Relaxed structures from a DFT study of the aqueous equilibrium C4H4O5²⁻ ⇌ C4H3O5³⁻ + H⁺; ligand, in any protonation state: L-malate

They can include metastable forms and fragments. Learned potentials proposed many of the starting structures.

A dissolved species (4 C, 3 H and 5 O atoms, charge -3, singlet), relaxed in B3LYP-D4 in a continuum of water:
12
pbc="F F F"
O -0.128 1.831 -0.388
C -0.093 0.482 -0.648
C 0.071 -0.377 0.644
C 1.349 -0.019 1.402
O 2.456 -0.266 0.836
O 1.244 0.509 2.549
C -1.343 -0.08 -1.396
O -1.211 -1.193 -1.993
O -2.421 0.579 -1.365
H 0.764 0.197 -1.309
H -0.805 -0.219 1.293
H 0.119 -1.446 0.377

A dissolved species (4 C, 3 H and 5 O atoms, charge -3, singlet), relaxed in B3LYP-D4 in a continuum of water:
12
pbc="F F F"
O 2.275 0.2 -0.097
C 0.96 0.219 0.311
C -0.019 0.347 -0.907
C -1.494 0.462 -0.532
O -1.9 1.572 -0.071
O -2.235 -0.556 -0.679
C 0.534 -1.036 1.131
O 1 -2.163 0.793
O -0.277 -0.864 2.091
H 0.735 1.085 0.978
H 0.283 1.256 -1.452
H 0.138 -0.523 -1.565

A dissolved species with 12 outer waters (4 C, 27 H and 17 O atoms, charge -3, singlet), relaxed in B3LYP-D4 in a continuum of water:
48
pbc="F F F"
O 2.311 0.956 -1.264
C 1.023 0.808 -0.749
C -0.022 0.702 -1.894
C -1.452 0.79 -1.388
O -1.883 1.935 -1.054
O -2.139 -0.271 -1.291
C 0.914 -0.427 0.171
O 1.394 -1.52 -0.235
O 0.332 -0.279 1.291
H 0.75 1.682 -0.129
H 0.164 1.551 -2.567
H 0.136 -0.232 -2.449
O 3.073 -0.642 -3.178
H 2.744 -0.047 -2.425
H 2.864 -1.54 -2.884
O 1.253 -3.823 1.244
H 1.335 -2.994 0.708
H 0.296 -4.035 1.173
O -0.277 4.198 -1.241
H 0.647 3.92 -1.43
H -0.797 3.363 -1.184
O -1.894 -1.683 2.235
H -1.091 -1.223 1.902
H -2.642 -1.234 1.773
O 2.4 3.479 -1.817
H 2.98 3.884 -1.156
H 2.419 2.477 -1.61
O 4.087 0.655 0.633
H 3.855 -0.183 1.059
H 3.397 0.766 -0.103
O -1.543 -4.02 0.805
H -1.395 -3.62 -0.085
H -1.73 -3.233 1.372
O -3.187 2.263 1.26
H -2.791 2.19 0.35
H -3.707 3.08 1.258
O -0.621 2.011 2.479
H -0.269 1.23 1.989
H -1.52 2.146 2.115
O -3.894 -0.418 0.789
H -3.862 0.507 1.11
H -3.337 -0.377 -0.03
O -0.889 -2.684 -1.561
H -0.002 -2.436 -1.235
H -1.38 -1.823 -1.514
O 1.449 -1.894 3.309
H 1.437 -2.711 2.766
H 1.064 -1.241 2.685

A dissolved species with 12 outer waters (4 C, 27 H and 17 O atoms, charge -3, singlet), relaxed in B3LYP-D4 in a continuum of water:
48
pbc="F F F"
O 2.256 0.562 -0.799
C 1 0.894 -0.296
C -0.056 0.946 -1.438
C -1.349 1.652 -1.055
O -1.307 2.902 -0.855
O -2.41 0.968 -0.943
C 0.516 -0.078 0.804
O 0.879 -1.287 0.751
O -0.244 0.39 1.702
H 1.023 1.894 0.178
H 0.408 1.518 -2.256
H -0.264 -0.071 -1.799
O 0.927 4.431 -1.385
H 0.167 3.829 -1.197
H 1.705 3.841 -1.503
O 1.609 -2.844 -1.346
H 1.945 -2.234 -2.042
H 1.408 -2.234 -0.593
O -3.663 -1.507 2.009
H -4.294 -2.122 2.411
H -2.871 -1.484 2.614
O 3.193 2.795 -1.717
H 3.331 2.666 -2.667
H 2.85 1.894 -1.378
O -0.962 3.022 1.978
H -1.172 3.22 1.045
H -0.662 2.082 1.919
O 0.155 -3.335 2.345
H 0.443 -2.575 1.77
H 0.949 -3.594 2.835
O -4.177 1.148 1.18
H -4.066 0.237 1.523
H -3.564 1.185 0.411
O -1.409 -1.305 3.456
H -0.967 -0.653 2.847
H -0.919 -2.134 3.261
O 2.473 -0.782 -2.997
H 3.424 -0.802 -3.178
H 2.376 -0.233 -2.141
O -2.619 -1.712 -0.59
H -2.469 -0.749 -0.765
H -2.985 -1.742 0.32
O 4.054 0.133 1.036
H 4.658 0.886 0.977
H 3.349 0.31 0.326
O -1.026 -3.634 -1.777
H -0.088 -3.357 -1.66
H -1.555 -2.94 -1.321

A dissolved species with 12 outer waters (4 C, 27 H and 17 O atoms, charge -3, singlet), relaxed in B3LYP-D4 in a continuum of water:
48
pbc="F F F"
O 2.379 1.292 -0.845
C 1.144 1.095 -0.238
C 0.007 1.053 -1.302
C -1.385 1.087 -0.693
O -1.772 2.172 -0.162
O -2.09 0.035 -0.715
C 1.066 -0.197 0.604
O 1.581 -1.261 0.154
O 0.432 -0.139 1.698
H 0.912 1.922 0.459
H 0.136 1.947 -1.929
H 0.128 0.159 -1.93
O -0.013 -3.52 0.195
H 0.621 -2.766 0.224
H -0.683 -3.231 -0.471
O -0.611 1.888 3.223
H -1.549 1.895 2.933
H -0.192 1.223 2.627
O -4.238 -3.173 -0.061
H -4.004 -2.431 0.551
H -4.102 -3.978 0.462
O -0.221 4.471 -0.334
H 0.68 4.222 -0.643
H -0.724 3.624 -0.282
O 2.393 3.844 -1.214
H 2.428 3.997 -2.169
H 2.432 2.824 -1.108
O -3.228 1.785 2.118
H -3.393 0.82 2.086
H -2.799 1.966 1.244
O 2.999 0.057 -3.081
H 3.359 -0.772 -2.714
H 2.703 0.545 -2.248
O 4.572 0.474 0.337
H 4.642 -0.428 -0.018
H 3.709 0.809 -0.072
O 3.801 -1.984 -1.199
H 3.817 -2.951 -1.152
H 2.968 -1.713 -0.736
O -1.104 -2.239 2.46
H -0.846 -2.866 1.747
H -0.497 -1.476 2.28
O -1.922 -2.55 -1.571
H -1.876 -1.59 -1.339
H -2.747 -2.852 -1.13
O -3.363 -1.026 1.438
H -2.96 -0.592 0.644
H -2.591 -1.469 1.872
